Relaxed structures from a DFT study of Ga on Si's site in SiGe (F-43m)

They can include metastable forms and reference structures, such as a clean host or a free molecule. Learned potentials proposed many of the starting structures, and made any amorphous part.

A periodic cell (GaGe128Si127, charge -1), relaxed in HSE06:
256
Lattice="-11.1025 11.1025 11.1025 11.1025 -11.1025 11.1025 11.1025 11.1025 -11.1025" pbc="T T T"
Ge 8.327 8.325 -8.327
Si 6.94 9.714 -6.94
Si 6.937 15.265 -6.937
Ge 5.551 8.327 -5.552
Ge 11.102 8.325 -5.552
Ge 8.332 11.103 -5.557
Ge 13.873 5.561 -5.541
Ge 5.55 13.878 -5.549
Si 15.268 4.166 -4.165
Si 6.941 6.937 -4.165
Si 12.492 6.947 -4.156
Si 4.165 9.713 -4.162
Si 9.715 9.713 -4.165
Si 6.946 12.488 -4.171
Si 4.158 15.261 -4.157
Ge 2.775 2.777 -2.775
Ge 8.327 2.776 -2.778
Ge 5.551 5.55 -2.776
Ge 11.102 5.55 -2.778
Ge 8.327 8.326 -2.776
Ge 5.561 11.106 -2.785
Ge 2.773 13.876 -2.762
Ge 8.324 13.878 -2.775
Ge 5.548 16.652 -2.773
Ge 2.775 19.427 -2.775
Si 4.159 1.388 -1.384
Si 15.265 1.389 -1.39
Si 1.388 4.166 -1.387
Si 6.941 4.162 -1.389
Si 12.491 4.163 -1.39
Si 4.165 6.94 -1.39
Si 9.716 6.937 -1.389
Si 1.408 9.71 -1.392
Si 6.937 9.712 -1.39
Si 4.167 12.469 -1.392
Si 9.712 12.489 -1.387
Si 6.932 15.261 -1.383
Si 4.158 18.035 -1.383
Si 1.386 20.815 -1.387
Ge 2.773 -0.001 0.002
Ge 8.327 0 -0.001
Ge 13.876 0.002 -0.002
Ge 19.429 -0.001 0
Ge 0.001 2.777 0.002
Ge 5.551 2.776 0.001
Ge 11.104 2.774 -0.002
Ge 16.653 2.776 -0.001
Ge 8.333 5.545 0.001
Ge 2.775 5.556 0.001
Ge 13.878 5.551 -0.001
Ge 0.002 8.34 0.003
Ge 5.561 8.317 0.005
Ge 11.101 8.327 0
Ge 2.788 11.089 -0.013
Ge 8.322 11.103 0.001
Ge 5.538 13.876 0.002
Ge 2.773 16.641 0.002
Ge -0.001 19.425 0
Si 4.162 -1.39 1.389
Si 9.718 -1.384 1.388
Si 15.261 -1.384 1.388
Si 1.387 1.388 1.388
Si 6.939 1.388 1.388
Si 12.49 1.388 1.388
Si 18.041 1.388 1.388
Si -1.388 4.166 1.389
Si 4.163 4.166 1.387
Si 9.718 4.159 1.388
Si 15.262 4.16 1.388
Si 1.387 6.946 1.388
Si 6.947 6.931 1.386
Si 12.49 6.939 1.388
Si -1.393 9.71 1.409
Si 4.167 9.71 1.367
Si 9.712 9.715 1.387
Ga 1.387 12.49 1.387
Si 6.931 12.49 1.388
Si 4.167 15.271 1.409
Si 1.387 18.035 1.388
Si -1.388 20.815 1.387
Ge 8.332 -2.77 2.776
Ge 13.877 -2.775 2.777
Ge 0.001 -0.001 2.774
Ge 5.55 -0.001 2.776
Ge 11.104 0.002 2.777
Ge 16.653 0 2.777
Ge -2.776 2.777 2.775
Ge 2.773 2.777 2.774
Ge 8.327 2.775 2.777
Ge 13.876 2.774 2.777
Ge 16.648 5.546 2.776
Ge 0 5.555 2.776
Ge 5.55 5.553 2.776
Ge 11.103 5.551 2.777
Ge 2.773 8.34 2.774
Ge 8.324 8.327 2.776
Ge -0.013 11.09 2.789
Ge 5.538 11.105 2.774
Ge -2.763 13.876 2.774
Ge 2.788 13.891 2.789
Ge 8.322 13.878 2.775
Ge 0.002 16.641 2.774
Ge 2.774 19.425 2.775
Si 4.165 -4.164 4.166
Si 9.715 -4.162 4.165
Si 1.388 -1.39 4.163
Si 6.94 -1.387 4.165
Si 12.491 -1.387 4.166
Si -1.384 1.388 4.16
Si 4.159 1.388 4.16
Si 9.715 1.388 4.166
Si 15.265 1.387 4.166
Si 1.387 4.166 4.163
Si 6.937 4.164 4.163
Si 12.489 4.163 4.166
Si -1.39 6.94 4.166
Si 4.158 6.945 4.159
Si 9.713 6.941 4.162
Si 15.264 6.937 4.165
Si -4.163 9.713 4.166
Si 1.366 9.71 4.168
Si 6.932 9.72 4.158
Si -1.393 12.47 4.168
Si 4.167 12.511 4.168
Si -4.158 15.261 4.159
Si 1.408 15.27 4.168
Si -1.384 18.036 4.158
Ge 5.545 2.775 5.546
Ge 5.549 8.329 5.549
Ge 11.102 8.333 5.546
Ge 2.773 11.105 5.539
Ge 0.001 13.876 5.539
Ge -2.774 16.652 5.549
Ge 8.327 -5.551 5.552
Ge 5.551 -2.775 5.552
Ge 11.102 -2.775 5.554
Ge 2.775 -0.001 5.551
Ge 8.327 0 5.554
Ge 13.877 0 5.556
Ge 0 2.776 5.551
Ge 11.102 2.775 5.556
Ge -2.777 5.551 5.552
Ge 2.775 5.554 5.551
Ge 8.326 5.552 5.551
Ge 13.878 5.55 5.554
Ge -5.553 8.327 5.552
Ge 0.004 8.317 5.562
Ge -2.786 11.107 5.562
Ge 8.324 11.102 5.55
Ge -5.55 13.878 5.551
Ge 5.561 13.874 5.561
Si 9.716 -6.938 6.941
Si 6.941 -4.161 6.942
Si 12.492 -4.171 6.932
Si 4.164 -1.387 6.941
Si 9.719 -1.383 6.946
Si 1.387 1.388 6.939
Si 6.931 1.39 6.932
Si 12.49 1.388 6.946
Si -1.39 4.162 6.941
Si 4.162 4.165 6.937
Si 9.712 4.165 6.94
Si -4.166 6.937 6.941
Si 1.385 6.931 6.947
Si 6.936 6.941 6.937
Si 12.487 6.947 6.931
Si -6.941 9.714 6.941
Si -1.391 9.712 6.939
Si 4.158 9.72 6.933
Si 9.713 9.716 6.937
Si -4.172 12.488 6.947
Si 1.387 12.49 6.932
Si 6.946 12.493 6.947
Si -6.938 15.265 6.937
Si -1.384 15.261 6.933
Ge 8.332 -8.327 8.333
Ge 5.551 -5.551 8.328
Ge 11.102 -5.549 8.328
Ge 2.775 -2.77 8.333
Ge 8.329 -2.774 8.329
Ge 13.874 -2.786 8.317
Ge -0.002 0 8.327
Ge 5.553 0 8.328
Ge 11.104 0.002 8.34
Ge 2.776 2.775 8.328
Ge 8.316 2.771 8.317
Ge 0 5.545 8.333
Ge 5.55 5.552 8.327
Ge 11.106 5.561 8.317
Ge -2.777 8.326 8.328
Ge 2.775 8.328 8.325
Ge 8.326 8.328 8.326
Ge -5.558 11.103 8.333
Ge 0 11.103 8.323
Ge 5.55 11.103 8.325
Ge 2.775 13.878 8.323
Si 9.718 -9.714 9.719
Si 6.941 -6.937 9.716
Si 4.165 -4.161 9.716
Si 9.72 -4.157 9.72
Si 1.387 -1.384 9.719
Si 6.945 -1.383 9.72
Si 4.165 1.389 9.716
Si 9.71 1.409 9.711
Si 1.387 4.159 9.719
Si 6.939 4.166 9.713
Si 12.469 4.168 9.71
Si -1.39 6.937 9.717
Si 4.161 6.941 9.714
Si 9.712 6.938 9.713
Si -4.166 9.713 9.716
Si 1.386 9.715 9.713
Si 6.936 9.716 9.713
Si -1.388 12.489 9.713
Ge 8.328 -5.548 11.103
Ge 5.553 -2.775 11.103
Ge 2.777 0.002 11.105
Ge 8.339 0.002 11.105
Ge -0.002 2.774 11.105
Ge 5.555 2.775 11.103
Ge 11.088 2.79 11.089
Ge -2.779 5.55 11.103
Ge 2.776 5.551 11.103
Ge 8.316 5.561 11.107
Ge -5.553 8.324 11.103
Ge 0 8.327 11.102
Ge 5.545 8.333 11.103
Si 6.931 -4.171 12.493
Si 4.165 -1.387 12.492
Si 1.387 1.388 12.491
Si 6.945 1.388 12.491
Si -1.391 4.163 12.492
Si 4.165 4.163 12.49
Si 9.709 4.169 12.47
Si -4.156 6.947 12.493
Si 1.387 6.939 12.491
Si 6.93 6.947 12.488
Ge 2.776 -2.775 13.878
Ge 8.316 -2.785 13.875
Ge -0.002 0.002 13.876
Ge 5.555 0.001 13.878
Ge 2.776 2.774 13.877
Ge -5.542 5.561 13.874
Ge -0.002 5.551 13.878
Ge 5.553 5.551 13.879
Si 1.387 -1.384 15.262
Si -1.391 1.389 15.265
Si 4.165 1.387 15.266
Si -4.165 4.166 15.268
Si 1.387 4.159 15.263
Si 4.164 6.937 15.265
Ge 2.774 5.545 16.648
Ge 2.776 0 16.654
Ge -0.002 2.775 16.654
Si 1.387 1.388 18.042
Ge -0.001 -0.001 19.43

A periodic cell (GaGe128Si127, charge -1), relaxed in DD-r2SCAN (7.7% exact exchange):
256
Lattice="-11.077 11.077 11.077 11.077 -11.077 11.077 11.077 11.077 -11.077" pbc="T T T"
Si 6.925 9.691 -6.924
Si 6.92 15.229 -6.921
Ge 13.842 5.548 -5.529
Ge 5.538 8.307 -5.539
Ge 11.077 8.305 -5.539
Ge 8.313 11.077 -5.544
Ge 5.537 13.846 -5.536
Si 15.233 4.156 -4.155
Si 6.925 6.921 -4.156
Si 4.156 9.69 -4.153
Si 9.693 9.691 -4.156
Si 6.93 12.459 -4.161
Si 12.464 6.93 -4.146
Si 4.148 15.226 -4.147
Ge 2.768 2.77 -2.769
Ge 5.538 5.538 -2.77
Ge 11.076 5.538 -2.771
Ge 8.308 8.307 -2.77
Ge 5.547 11.081 -2.778
Ge 2.766 13.844 -2.756
Ge 8.305 13.846 -2.768
Ge 5.536 16.613 -2.767
Ge 2.769 19.382 -2.768
Si 4.15 1.384 -1.381
Si 15.23 1.386 -1.387
Si 1.385 4.156 -1.384
Si 6.925 4.152 -1.386
Si 12.462 4.153 -1.387
Si 4.156 6.924 -1.387
Si 9.693 6.921 -1.386
Si 1.405 9.689 -1.387
Si 6.921 9.69 -1.387
Si 4.156 12.441 -1.387
Si 9.689 12.461 -1.384
Si 6.916 15.226 -1.379
Si 4.148 17.994 -1.379
Si 1.383 20.767 -1.384
Ge 2.767 -0.002 0.002
Ge 8.307 0 -0.001
Ge 13.844 0.002 -0.001
Ge 19.384 -0.001 0.001
Ge 0.001 2.771 0.002
Ge 5.538 2.77 0
Ge 11.078 2.768 -0.001
Ge 16.615 2.769 0
Ge 2.768 5.543 0.001
Ge 8.313 5.533 0
Ge 13.845 5.538 0
Ge 0.002 8.321 0.003
Ge 5.547 8.299 0.004
Ge 11.076 8.308 0.001
Ge 2.779 11.067 -0.01
Ge 8.303 11.077 0.001
Ge 5.525 13.844 0.003
Ge 2.766 16.603 0.003
Ge 0 19.38 0.001
Si 4.153 -1.387 1.386
Si 9.695 -1.381 1.385
Si 15.227 -1.381 1.385
Si 1.384 1.385 1.385
Si 6.923 1.385 1.385
Si 12.461 1.385 1.385
Si 18 1.385 1.385
Si -1.385 4.156 1.386
Si 4.153 4.156 1.384
Si 9.695 4.15 1.385
Si 15.227 4.15 1.385
Si 1.384 6.93 1.385
Si 6.93 6.916 1.382
Si 12.461 6.923 1.385
Si -1.388 9.689 1.406
Si 4.156 9.69 1.364
Si 9.689 9.693 1.384
Ga 1.384 12.462 1.385
Si 6.916 12.462 1.385
Si 4.156 15.234 1.406
Si 1.384 17.993 1.385
Si -1.385 20.767 1.384
Ge 8.313 -2.764 2.769
Ge 13.845 -2.769 2.77
Ge 0.001 -0.002 2.768
Ge 5.538 -0.001 2.769
Ge 11.078 0.002 2.771
Ge 16.615 0 2.77
Ge -2.77 2.77 2.769
Ge 2.767 2.771 2.768
Ge 8.307 2.769 2.77
Ge 13.844 2.768 2.771
Ge 0 5.543 2.769
Ge 5.537 5.541 2.769
Ge 11.077 5.538 2.77
Ge 16.609 5.533 2.769
Ge 2.766 8.321 2.767
Ge 8.305 8.309 2.769
Ge -0.011 11.067 2.78
Ge 5.525 11.079 2.767
Ge -2.757 13.844 2.767
Ge 8.303 13.846 2.769
Ge 2.779 13.857 2.78
Ge 0.002 16.603 2.767
Ge -2.769 19.382 2.769
Ge 2.768 19.381 2.769
Si 4.148 6.93 4.149
Si 6.916 9.698 4.149
Si -4.148 15.226 4.149
Si -1.38 17.994 4.149
Si 4.156 -4.155 4.156
Si 9.693 -4.152 4.156
Si 1.385 -1.387 4.154
Si 6.925 -1.383 4.156
Si 12.462 -1.384 4.157
Si -1.382 1.384 4.151
Si 4.15 1.385 4.151
Si 9.692 1.386 4.157
Si 15.23 1.384 4.157
Si 1.383 4.156 4.154
Si 6.92 4.155 4.153
Si 12.46 4.153 4.157
Si -1.387 6.924 4.156
Si 9.69 6.925 4.153
Si 15.229 6.921 4.156
Si -4.153 9.69 4.156
Si 1.363 9.689 4.157
Si -1.388 12.441 4.157
Si 4.156 12.482 4.157
Si 1.405 15.234 4.157
Ge 8.308 -5.538 5.539
Ge 5.539 -2.768 5.539
Ge 11.077 -2.768 5.541
Ge 2.768 -0.001 5.539
Ge 8.308 0 5.541
Ge 13.845 0 5.543
Ge 0 2.77 5.539
Ge 5.532 2.769 5.533
Ge 11.077 2.769 5.543
Ge -2.77 5.538 5.539
Ge 2.769 5.541 5.538
Ge 8.307 5.539 5.538
Ge 13.846 5.538 5.541
Ge -5.54 8.307 5.539
Ge 0.003 8.299 5.548
Ge 5.536 8.31 5.537
Ge 11.077 8.313 5.533
Ge -2.779 11.081 5.548
Ge 2.766 11.079 5.526
Ge 8.305 11.077 5.538
Ge -5.537 13.846 5.538
Ge 0.002 13.844 5.526
Ge 5.547 13.842 5.548
Ge -2.768 16.613 5.536
Si 9.693 -6.922 6.926
Si 6.925 -4.152 6.926
Si 12.464 -4.161 6.916
Si 4.155 -1.383 6.926
Si 9.697 -1.379 6.93
Si 1.384 1.385 6.923
Si 6.915 1.387 6.916
Si 12.461 1.385 6.93
Si -1.387 4.152 6.925
Si 4.152 4.155 6.921
Si 9.69 4.156 6.924
Si -4.157 6.921 6.926
Si 1.381 6.916 6.931
Si 6.92 6.925 6.921
Si 12.458 6.93 6.916
Si -6.925 9.691 6.925
Si -1.387 9.69 6.922
Si 4.148 9.698 6.917
Si 9.69 9.694 6.921
Si -4.162 12.459 6.931
Si 1.384 12.462 6.916
Si 6.93 12.464 6.931
Si -6.922 15.229 6.921
Si -1.38 15.226 6.917
Ge 8.313 -8.308 8.314
Ge 5.538 -5.538 8.309
Ge 11.077 -5.536 8.309
Ge 2.769 -2.764 8.314
Ge 8.309 -2.767 8.31
Ge 13.842 -2.778 8.299
Ge -0.001 0 8.308
Ge 5.54 0 8.309
Ge 11.079 0.002 8.321
Ge 2.769 2.769 8.308
Ge 8.298 2.765 8.299
Ge 0 5.533 8.314
Ge 5.537 5.539 8.307
Ge 11.08 5.548 8.299
Ge -2.77 8.307 8.309
Ge 2.769 8.309 8.306
Ge 8.307 8.309 8.308
Ge -5.545 11.077 8.314
Ge 0 11.077 8.304
Ge 5.537 11.077 8.306
Ge -2.769 13.846 8.306
Ge 2.768 13.846 8.304
Si 9.695 -9.692 9.696
Si 6.925 -6.922 9.694
Si 4.155 -4.152 9.694
Si 9.697 -4.147 9.698
Si 1.384 -1.381 9.696
Si 6.929 -1.379 9.698
Si 4.156 1.386 9.693
Si 9.689 1.405 9.69
Si 1.384 4.15 9.696
Si 6.924 4.156 9.69
Si 12.44 4.157 9.69
Si -1.387 6.921 9.694
Si 4.152 6.925 9.691
Si 9.69 6.922 9.69
Si -4.157 9.691 9.694
Si 1.383 9.693 9.69
Si 6.92 9.694 9.691
Si -1.385 12.461 9.69
Ge 8.308 -5.536 11.077
Ge 5.54 -2.768 11.077
Ge 2.77 0.002 11.079
Ge 8.32 0.002 11.08
Ge -0.002 2.767 11.079
Ge 5.542 2.769 11.078
Ge 11.066 2.78 11.067
Ge -2.772 5.538 11.077
Ge 2.769 5.538 11.078
Ge 8.298 5.548 11.081
Ge -5.54 8.305 11.077
Ge 0 8.308 11.076
Ge 5.532 8.313 11.077
Si 9.689 4.157 12.441
Si 6.915 -4.161 12.465
Si 4.156 -1.384 12.463
Si 1.384 1.385 12.462
Si 6.93 1.385 12.462
Si -1.388 4.153 12.463
Si 4.156 4.153 12.461
Si -4.147 6.93 12.465
Si 1.384 6.923 12.462
Si 6.915 6.93 12.459
Ge 2.769 -2.769 13.846
Ge 8.298 -2.778 13.843
Ge -0.002 0.002 13.845
Ge 5.542 0 13.846
Ge 2.77 2.767 13.845
Ge -5.53 5.548 13.843
Ge -0.001 5.538 13.846
Ge 5.54 5.537 13.846
Si 1.384 -1.381 15.228
Si -1.388 1.386 15.231
Si 4.156 1.384 15.231
Si -4.156 4.156 15.233
Si 1.384 4.15 15.228
Si 4.155 6.921 15.23
Ge 2.769 0 16.616
Ge -0.001 2.769 16.616
Ge 2.769 5.533 16.61
Si 1.384 1.385 18
Ge 0 -0.001 19.385

A periodic cell (GaGe128Si127, charge -1), relaxed in r2SCAN:
256
Lattice="-11.0935 11.0935 11.0935 11.0935 -11.0935 11.0935 11.0935 11.0935 -11.0935" pbc="T T T"
Si 6.935 9.705 -6.935
Si 6.931 15.252 -6.932
Ge 8.325 11.094 -5.552
Ge 13.862 5.556 -5.537
Ge 5.547 8.32 -5.547
Ge 11.093 8.318 -5.547
Ge 5.545 13.867 -5.544
Si 15.255 4.162 -4.161
Si 6.935 6.931 -4.162
Si 12.482 6.941 -4.153
Si 4.162 9.705 -4.159
Si 9.708 9.705 -4.162
Si 6.94 12.477 -4.167
Si 4.154 15.248 -4.153
Ge 2.773 2.774 -2.773
Ge 5.547 5.546 -2.774
Ge 11.093 5.546 -2.776
Ge 8.32 8.32 -2.774
Ge 5.555 11.098 -2.782
Ge 2.77 13.865 -2.76
Ge 8.317 13.867 -2.772
Ge 5.544 16.638 -2.771
Ge 2.773 19.411 -2.772
Si 4.156 1.386 -1.383
Si 15.252 1.388 -1.389
Si 1.387 4.162 -1.386
Si 6.935 4.159 -1.388
Si 12.481 4.159 -1.389
Si 4.162 6.935 -1.389
Si 9.708 6.931 -1.388
Si 1.407 9.704 -1.389
Si 6.932 9.705 -1.389
Si 4.162 12.459 -1.389
Si 9.704 12.479 -1.386
Si 6.926 15.248 -1.381
Si 4.154 18.02 -1.381
Si 1.385 20.798 -1.386
Ge 2.771 -0.002 0.002
Ge 8.32 0 0
Ge 13.864 0.002 -0.001
Ge 19.413 -0.001 0
Ge 0.001 2.775 0.002
Ge 5.546 2.774 0.001
Ge 11.095 2.772 -0.001
Ge 16.639 2.773 -0.001
Ge 8.325 5.541 0
Ge 13.866 5.547 -0.001
Ge 2.772 5.551 0.001
Ge 0.002 8.333 0.003
Ge 5.555 8.311 0.004
Ge 11.092 8.32 0
Ge 2.783 11.083 -0.01
Ge 8.315 11.094 0.001
Ge 5.533 13.865 0.003
Ge 2.77 16.627 0.003
Ge 0 19.409 0.001
Si 4.159 -1.389 1.388
Si 9.71 -1.383 1.387
Si 15.249 -1.383 1.387
Si 1.386 1.387 1.387
Si 6.933 1.387 1.387
Si 12.48 1.387 1.387
Si 18.026 1.387 1.387
Si -1.387 4.162 1.388
Si 4.159 4.162 1.386
Si 9.71 4.156 1.387
Si 15.249 4.156 1.387
Si 1.386 6.94 1.387
Si 6.94 6.926 1.384
Si 12.48 6.933 1.387
Si -1.39 9.704 1.408
Si 4.162 9.704 1.366
Si 9.704 9.707 1.386
Ga 1.386 12.48 1.387
Si 6.926 12.48 1.387
Si 4.162 15.256 1.408
Si 1.386 18.02 1.387
Si -1.387 20.798 1.386
Ge 8.325 -2.768 2.774
Ge 13.866 -2.773 2.774
Ge 0.001 -0.001 2.772
Ge 5.546 -0.001 2.773
Ge 11.095 0.002 2.775
Ge 16.639 0 2.774
Ge -2.774 2.774 2.773
Ge 2.771 2.775 2.772
Ge 8.32 2.773 2.774
Ge 13.864 2.772 2.775
Ge 5.545 5.549 2.774
Ge 11.093 5.547 2.774
Ge 16.634 5.541 2.773
Ge 0 5.551 2.773
Ge 2.77 8.333 2.771
Ge 8.317 8.321 2.774
Ge -0.011 11.083 2.784
Ge 5.533 11.096 2.771
Ge -2.761 13.865 2.771
Ge 2.783 13.877 2.784
Ge 8.315 13.867 2.773
Ge 0.002 16.627 2.771
Ge -2.773 19.411 2.774
Ge 2.772 19.409 2.773
Si 4.162 -4.161 4.163
Si 9.708 -4.158 4.162
Si 1.387 -1.389 4.16
Si 6.935 -1.385 4.162
Si 12.481 -1.386 4.163
Si -1.384 1.386 4.157
Si 4.156 1.387 4.157
Si 9.707 1.388 4.163
Si 15.252 1.386 4.163
Si 1.385 4.162 4.16
Si 6.931 4.162 4.159
Si 12.479 4.159 4.163
Si -1.389 6.935 4.163
Si 4.154 6.94 4.155
Si 9.705 6.935 4.159
Si 15.252 6.931 4.162
Si -4.159 9.705 4.163
Si 1.365 9.704 4.163
Si 6.926 9.712 4.155
Si -1.39 12.459 4.163
Si 4.162 12.501 4.163
Si -4.154 15.248 4.155
Si 1.407 15.256 4.163
Si -1.382 18.02 4.155
Ge 8.32 -5.546 5.548
Ge 5.547 -2.773 5.548
Ge 11.093 -2.772 5.55
Ge 2.773 -0.001 5.547
Ge 8.321 0 5.55
Ge 0 2.774 5.547
Ge 5.541 2.773 5.542
Ge -2.775 5.546 5.548
Ge 2.773 5.549 5.546
Ge 8.319 5.547 5.546
Ge 13.866 5.546 5.55
Ge -5.548 8.32 5.548
Ge 5.544 8.322 5.545
Ge 11.093 8.326 5.541
Ge 2.77 11.096 5.534
Ge 8.317 11.094 5.546
Ge -5.545 13.867 5.546
Ge 0.002 13.865 5.534
Ge -2.772 16.638 5.545
Ge 13.866 0 5.551
Ge 11.093 2.773 5.551
Ge 0.004 8.311 5.556
Ge -2.783 11.098 5.556
Ge 5.555 13.863 5.556
Si 9.708 -6.932 6.936
Si 6.935 -4.158 6.936
Si 12.482 -4.167 6.927
Si 4.161 -1.385 6.936
Si 9.711 -1.381 6.94
Si 1.386 1.387 6.934
Si 6.926 1.39 6.926
Si 12.48 1.387 6.941
Si -1.389 4.159 6.936
Si 4.158 4.162 6.932
Si 9.704 4.162 6.935
Si -4.163 6.931 6.936
Si 1.383 6.926 6.941
Si 6.931 6.936 6.931
Si 12.477 6.941 6.926
Si -6.935 9.705 6.936
Si -1.389 9.705 6.933
Si 4.154 9.712 6.927
Si 9.705 9.708 6.932
Si -4.168 12.477 6.941
Si 1.386 12.48 6.927
Si 6.94 12.483 6.941
Si -1.382 15.248 6.927
Si -6.933 15.252 6.932
Ge 8.325 -8.32 8.326
Ge 5.547 -5.546 8.321
Ge 11.093 -5.544 8.321
Ge 2.773 -2.768 8.326
Ge 8.322 -2.771 8.323
Ge 13.862 -2.782 8.311
Ge -0.001 0 8.321
Ge 5.549 0 8.321
Ge 11.095 0.002 8.333
Ge 2.774 2.773 8.321
Ge 8.31 2.769 8.311
Ge 0 5.541 8.326
Ge 5.545 5.547 8.32
Ge 11.097 5.556 8.311
Ge -2.775 8.32 8.321
Ge 2.773 8.321 8.318
Ge 8.319 8.321 8.32
Ge -5.553 11.094 8.326
Ge 0 11.094 8.316
Ge 5.545 11.094 8.318
Ge -2.773 13.867 8.318
Ge 2.772 13.867 8.316
Si 9.71 -9.706 9.711
Si 6.935 -6.932 9.709
Si 4.161 -4.158 9.708
Si 9.711 -4.154 9.712
Si 1.386 -1.383 9.711
Si 6.939 -1.381 9.712
Si 4.162 1.388 9.708
Si 9.703 1.408 9.704
Si 1.386 4.156 9.711
Si 6.934 4.162 9.705
Si 12.459 4.163 9.704
Si -1.389 6.931 9.709
Si 4.158 6.936 9.706
Si 9.704 6.932 9.705
Si -4.163 9.705 9.709
Si 1.385 9.707 9.705
Si 6.931 9.708 9.706
Si -1.387 12.479 9.705
Ge 8.321 -5.544 11.094
Ge 5.549 -2.772 11.094
Ge 2.774 0.002 11.096
Ge 8.332 0.002 11.096
Ge -0.002 2.772 11.096
Ge 5.55 2.773 11.094
Ge 11.083 2.784 11.084
Ge -2.776 5.546 11.094
Ge 2.774 5.547 11.094
Ge 8.31 5.556 11.098
Ge -5.548 8.318 11.094
Ge 0 8.32 11.093
Ge 5.541 8.326 11.094
Si 6.926 -4.167 12.483
Si 4.162 -1.386 12.482
Si 1.386 1.387 12.48
Si 6.94 1.387 12.48
Si -1.39 4.159 12.482
Si 4.162 4.159 12.479
Si 9.703 4.163 12.46
Si -4.153 6.941 12.483
Si 1.386 6.933 12.48
Si 6.926 6.941 12.478
Ge 2.774 -2.773 13.867
Ge 8.311 -2.782 13.863
Ge -0.002 0.002 13.865
Ge 5.55 0 13.867
Ge 2.774 2.772 13.865
Ge -0.001 5.547 13.867
Ge 5.549 5.546 13.867
Ge -5.538 5.556 13.863
Si 1.386 -1.383 15.25
Si -1.39 1.388 15.253
Si 4.162 1.386 15.253
Si -4.162 4.162 15.256
Si 1.386 4.156 15.25
Si 4.161 6.931 15.252
Ge 2.774 0 16.64
Ge -0.001 2.773 16.64
Ge 2.773 5.541 16.635
Si 1.386 1.387 18.027
Ge 0 -0.001 19.414
